Relaxed crystal structures

LiSc2GaO (P4/mmm), relaxed in r2SCAN:
{"group": "P4/mmm", "cell": {"a": 4.359, "c": 3.91}, "sites": [["Li", "1a", 0, 0, 0], ["Sc", "2e", 0, 0.5, 0.5], ["Ga", "1c", 0.5, 0.5, 0], ["O", "1b", 0, 0, 0.5]]}
